Relaxed structures: P43212 ZnP2(001) on Immm LiC(011)

2 cells of ZnP2(001) on 4 of LiC(011), with [1-10] along [100]; the film is strained by +0.8% and +0.6% in the plane and −0.4% along its normal. The learned potential PET-MAD placed the film on the substrate, for up to three pairs of terminations. DFT then relaxed up to 6 Å on each side of the interface, with the rest of the substrate held and the rest of the film rigid, and the same atoms of each slab alone.

The interface (48 C, 48 Li, 32 P and 16 Zn atoms), relaxed in r2SCAN+rVV10:
144
Lattice="-7.1636 0 0 0 -7.1802 0 0 0 51.2" pbc="T T F"
Li -3.582 -5.929 6.575
Li -0.001 -5.929 6.575
Li -5.373 -2.339 6.575
Li -1.791 -2.339 6.575
C -3.583 -3.839 6.954
C -0.001 -3.839 6.954
C -5.374 -0.249 6.954
C -1.792 -0.249 6.954
C -5.372 -6.547 7.837
C -1.79 -6.547 7.837
C -7.163 -2.957 7.837
C -3.581 -2.957 7.837
Li -5.369 -4.415 8.317
Li -1.788 -4.415 8.317
Li -7.16 -0.825 8.317
Li -3.578 -0.825 8.317
Li -5.374 -6.31 10.029
Li -1.793 -6.31 10.029
Li -3.583 -2.72 10.029
Li -0.002 -2.72 10.029
C -5.377 -4.161 10.508
C -1.795 -4.161 10.508
C -3.586 -0.571 10.508
C -0.004 -0.571 10.508
C -3.582 -6.912 11.431
C 0 -6.912 11.431
C -5.373 -3.322 11.431
C -1.791 -3.322 11.431
Li -3.582 -4.774 11.898
Li 0 -4.774 11.898
Li -5.373 -1.183 11.898
Li -1.791 -1.183 11.898
Li -3.582 -6.665 13.607
Li 0 -6.665 13.607
Li -5.373 -3.075 13.607
Li -1.791 -3.075 13.607
C -3.582 -4.527 14.074
C 0 -4.527 14.074
C -5.373 -0.936 14.074
C -1.791 -0.936 14.074
C -3.582 -3.688 15.003
C 0 -3.688 15.003
C -5.373 -0.098 15.003
C -1.791 -0.098 15.003
Li -5.373 -5.139 15.47
Li -1.791 -5.139 15.47
Li -3.582 -1.549 15.47
Li 0 -1.549 15.47
Li -5.373 -7.031 17.178
Li -1.791 -7.031 17.178
Li -3.582 -3.441 17.178
Li 0 -3.441 17.178
C -5.373 -4.892 17.645
C -1.791 -4.892 17.645
C -3.582 -1.302 17.645
C 0 -1.302 17.645
C -5.373 -4.053 18.574
C -1.791 -4.053 18.574
C -3.582 -0.463 18.574
C 0 -0.463 18.574
Li -3.582 -5.504 19.041
Li 0 -5.504 19.041
Li -5.373 -1.914 19.041
Li -1.791 -1.914 19.041
Li -5.373 -3.806 20.75
Li -1.791 -3.806 20.75
Li -3.582 -0.216 20.75
Li 0 -0.216 20.75
C -3.582 -5.257 21.216
C 0 -5.257 21.216
C -5.373 -1.667 21.216
C -1.791 -1.667 21.216
C -3.59 -4.408 22.138
C -5.364 -0.818 22.139
C -7.138 -4.439 22.158
C -1.81 -0.849 22.157
Li -1.804 -5.907 22.587
Li -7.144 -2.318 22.589
Li -5.331 -5.825 22.685
Li -3.619 -2.235 22.687
Li -7.114 -4.282 24.298
Li -3.536 -4.213 24.333
Li -1.821 -0.694 24.293
Li -5.423 -0.616 24.337
C -1.884 -5.798 24.724
C -7.059 -2.187 24.726
C -5.333 -5.543 25.002
C -3.61 -1.954 24.995
C -1.705 -4.792 25.441
C -0.082 -1.207 25.479
Li -3.488 -6.329 26.072
Li -5.452 -2.712 26.088
C -5.635 -5.282 26.189
C -3.318 -1.675 26.181
Li -0.371 -6.51 26.335
Li -1.453 -2.905 26.252
Zn -6.105 -4.848 28.141
Zn -2.857 -1.255 28.137
P -2.761 -6.021 28.352
P -6.199 -2.448 28.359
P -0.898 -5.689 29.391
P -0.927 -2.032 29.431
P -4.507 -2.096 29.626
P -4.472 -5.617 29.667
P -0.461 -0.284 30.676
P -3.934 -3.872 30.84
Zn -1.538 -3.862 30.833
Zn -5.251 -0.28 30.944
Zn -1.598 -0.373 32.744
Zn -5.174 -3.967 32.8
P -0.392 -3.963 32.892
P -3.996 -0.374 32.909
P -4.461 -5.806 34.103
P -0.936 -5.731 34.14
P -0.879 -2.216 34.103
P -4.518 -2.14 34.14
P -2.696 -5.26 35.326
P -6.278 -1.67 35.326
Zn -6.283 -6.46 35.477
Zn -2.701 -2.87 35.477
Zn -2.567 -6.464 37.336
Zn -6.149 -2.874 37.336
P -6.162 -5.27 37.486
P -2.58 -1.68 37.486
P -4.396 -5.809 38.71
P -0.74 -5.752 38.678
P -4.322 -2.162 38.678
P -0.814 -2.219 38.71
P -1.282 -3.98 39.897
P -4.864 -0.39 39.897
Zn -3.667 -3.99 40.048
Zn -0.085 -0.4 40.048
Zn -0.082 -3.878 41.897
Zn -3.664 -0.288 41.897
P -4.872 -3.884 42.039
P -1.29 -0.294 42.039
P -4.423 -5.653 43.229
P -0.841 -2.063 43.229
P -0.669 -5.723 43.279
P -4.251 -2.133 43.279
Zn -2.524 -4.704 44.202
Zn -6.106 -1.114 44.202
P -6.14 -5.998 44.619
P -2.559 -2.408 44.619

The strained slab of P43212 ZnP2(001) alone (32 P and 16 Zn atoms), relaxed in r2SCAN+rVV10:
48
Lattice="-7.1636 0 0 0 -7.1802 0 0 0 30.24" pbc="T T F"
P -2.674 -5.947 6.872
P -6.256 -2.357 6.87
Zn -6.298 -4.655 7.31
Zn -2.716 -1.066 7.311
P -0.994 -5.673 8.232
P -4.577 -2.084 8.231
P -4.394 -5.615 8.268
P -0.812 -2.025 8.268
P -3.984 -3.848 9.472
P -0.403 -0.258 9.472
Zn -1.593 -3.835 9.611
Zn -5.175 -0.246 9.61
Zn -5.17 -3.954 11.486
Zn -1.589 -0.364 11.486
P -0.396 -3.948 11.617
P -3.978 -0.358 11.617
P -4.459 -5.79 12.815
P -0.878 -2.2 12.815
P -0.934 -5.715 12.851
P -4.516 -2.124 12.851
P -2.695 -5.244 14.038
P -6.276 -1.654 14.038
Zn -6.281 -6.444 14.188
Zn -2.699 -2.854 14.188
Zn -2.566 -6.448 16.048
Zn -6.147 -2.858 16.048
P -6.161 -5.254 16.197
P -2.579 -1.664 16.197
P -4.394 -5.793 17.421
P -0.739 -5.736 17.389
P -0.812 -2.203 17.421
P -4.321 -2.146 17.389
P -1.28 -3.964 18.608
P -4.862 -0.374 18.608
Zn -3.666 -3.974 18.759
Zn -0.084 -0.384 18.759
Zn -0.08 -3.862 20.608
Zn -3.662 -0.272 20.608
P -4.87 -3.868 20.751
P -1.289 -0.278 20.751
P -4.421 -5.637 21.94
P -0.839 -2.047 21.94
P -0.667 -5.707 21.99
P -4.249 -2.117 21.99
Zn -2.523 -4.688 22.913
Zn -6.104 -1.098 22.913
P -6.139 -5.982 23.331
P -2.557 -2.392 23.331
